Relaxed structures from a DFT study of these cases:
- the reaction Si* + F* + CH3COOH(g) → Si(CH3COO)* + HF(g) at a top Si atom (originally bonded to 3 O and 1 F) on α-cristobalite SiO2(101) with 4.9 F per nm²
- a top Si atom (originally bonded to 3 O and 1 F) carrying 1 CH3COO (the surface has 1 F fewer) on α-cristobalite SiO2(101) with 4.9 F per nm²

They can include metastable forms and reference structures, such as a clean host or a free molecule. Learned potentials proposed many of the starting structures, and made any amorphous part.

A slab (C2F7H11O58Si32), relaxed in r2SCAN+rVV10 with the first 40 atoms held:
110
Lattice="12.8567 0 0 -2.0524 12.6918 0 0 0 27.5" pbc="T T F"
H 7.08 2.814 6
H 3.353 5.987 6
H -0.375 9.16 6
H 8.755 12.333 6
H 1.73 0.184 6.474
H 10.859 3.357 6.474
H 7.132 6.53 6.474
H 3.405 9.703 6.474
O 5.86 1.102 7.332
O 2.133 4.275 7.332
O 11.262 7.448 7.332
O 7.535 10.621 7.332
Si 6.589 2.542 7.355
Si 2.862 5.715 7.355
Si -0.866 8.888 7.355
Si 8.264 12.061 7.355
Si 2.254 0.295 7.843
O 9.267 0.518 7.773
Si 11.383 3.467 7.843
O 5.539 3.691 7.773
Si 7.656 6.64 7.843
O 1.812 6.864 7.773
Si 3.929 9.813 7.843
O 10.941 10.037 7.773
O 0 2.816 7.898
O 9.129 5.989 7.898
O 5.402 9.162 7.898
O 1.675 12.335 7.898
Si 5.232 0.017 8.345
O 2.383 1.84 8.29
Si 1.505 3.19 8.345
O 11.512 5.013 8.29
Si 10.634 6.363 8.345
O 7.785 8.186 8.29
Si 6.907 9.536 8.345
O 4.058 11.358 8.29
O 7.806 2.577 8.414
O 4.078 5.75 8.414
O 0.351 8.923 8.414
O 9.481 12.096 8.414
Si 9.105 1.72 8.845
Si 5.376 4.891 8.848
Si 1.649 8.064 8.846
Si 10.779 11.238 8.844
O 10.408 2.675 8.866
O 6.681 5.845 8.865
O 2.952 9.02 8.865
O -0.775 12.193 8.866
O 5.265 0.645 9.832
O 1.523 3.833 9.824
O 10.666 6.994 9.833
O 6.935 10.164 9.834
O 8.917 1.126 10.333
O 5.173 4.301 10.335
O 1.449 7.474 10.333
O 10.577 10.646 10.331
Si 4.701 0.392 11.322
O 0.235 2.137 11.334
Si 0.98 3.572 11.317
O 9.361 5.302 11.328
Si 10.111 6.733 11.324
O 5.64 8.461 11.331
Si 6.379 9.897 11.325
O 1.899 11.652 11.331
O 3.667 1.561 11.714
O -0.066 4.729 11.727
O 9.072 7.9 11.724
O 5.338 11.061 11.73
Si 9.516 1.292 11.826
Si 5.781 4.451 11.828
Si 2.057 7.636 11.824
Si -1.669 10.808 11.819
O 10.988 0.637 11.922
O 7.256 3.798 11.888
O 3.525 6.974 11.897
O -0.202 10.142 11.897
O 9.658 2.847 12.235
O 5.924 6.006 12.242
O 2.206 9.194 12.227
O -1.516 12.365 12.223
Si 12.504 1.007 12.315
Si 8.76 4.179 12.311
Si 5.033 7.342 12.32
Si 1.306 10.522 12.312
O 5.918 0.424 12.384
O 2.208 3.625 12.353
O 11.32 6.774 12.391
O 7.594 9.944 12.387
O 8.525 0.521 12.834
Si 3.489 2.753 12.796
O 4.814 3.666 12.846
Si -0.228 5.927 12.799
O 1.065 6.879 12.841
Si 8.903 9.098 12.792
O 10.199 10.051 12.838
Si 5.171 12.268 12.79
F 12.572 1.551 13.794
F 8.795 4.733 13.781
F 5.075 7.909 13.784
F 1.34 11.072 13.785
O 3.197 2.005 14.228
F -0.44 5.326 14.23
F 8.7 8.504 14.228
F 4.964 11.682 14.229
C 2.804 2.745 15.317
O 2.845 3.944 15.299
H 1.414 1.37 16.099
C 2.323 1.877 16.428
H 3.06 1.104 16.648
H 2.115 2.479 17.307
